Relaxed structures from a DFT study of the (10-11)[1-210] symmetric tilt grain boundary in hcp Re

They can include metastable forms and reference structures, such as a clean host or a free molecule. Learned potentials proposed many of the starting structures, and made any amorphous part.

One form of the boundary (Re24), relaxed in r2SCAN:
{"group": "Cmcm", "cell": {"a": 2.758, "b": 10.122, "c": 25.331}, "sites": [["Re", "4c", 0, 0.2009, 0.25], ["Re", "4c", 0, 0.4704, 0.25], ["Re", "8f", 0, 0.024, 0.5773], ["Re", "8f", 0, 0.1498, 0.6734], ["Re", "8f", 0, 0.2473, 0.0891], ["Re", "8f", 0, 0.3665, 0.5068], ["Re", "8f", 0, 0.4079, 0.6595]]}

The cleaved cell (Re24), relaxed in r2SCAN:
24
Lattice="2.7583 0 0 -1.3791 5.0611 0 0 0 38.3309" pbc="T T F"
Re -0.003 4.805 7.469
Re -0.003 2.097 7.791
Re 1.376 3.608 9.519
Re 1.376 0.864 9.798
Re -0.003 2.501 11.611
Re 1.376 4.849 11.947
Re 1.376 1.353 13.723
Re -0.003 3.699 14.046
Re -0.003 0.228 15.838
Re 1.376 2.559 16.15
Re -0.003 4.113 17.93
Re -0.003 1.498 18.278
Re 1.376 0.29 20.224
Re 1.376 3.014 20.21
Re -0.003 1.51 22.156
Re -0.003 4.113 22.509
Re 1.376 2.542 24.311
Re -0.003 0.225 24.587
Re -0.003 3.734 26.38
Re 1.376 1.367 26.718
Re 1.376 4.784 28.538
Re -0.003 2.477 28.811
Re 1.376 0.962 30.54
Re 1.376 3.662 30.861

The cleaved cell (Re24), relaxed in r2SCAN:
24
Lattice="2.7583 0 0 -1.3791 5.0611 0 0 0 38.3309" pbc="T T F"
Re -0.003 2.543 7.494
Re 1.376 4.883 7.809
Re 1.376 1.343 9.538
Re -0.003 3.663 9.818
Re -0.003 0.24 11.649
Re 1.376 2.576 11.953
Re -0.003 4.108 13.745
Re -0.003 1.484 14.068
Re 1.376 0.295 16.026
Re 1.376 3.019 16.02
Re -0.003 1.507 17.966
Re -0.003 4.122 18.31
Re 1.376 2.55 20.1
Re -0.003 0.227 20.4
Re -0.003 3.712 22.18
Re 1.376 1.347 22.527
Re 1.376 4.819 24.307
Re -0.003 2.473 24.624
Re 1.376 0.945 26.384
Re 1.376 3.562 26.734
Re -0.003 2.04 28.635
Re -0.003 4.769 28.731
Re 1.376 3.57 30.614
Re 1.376 1.055 30.836
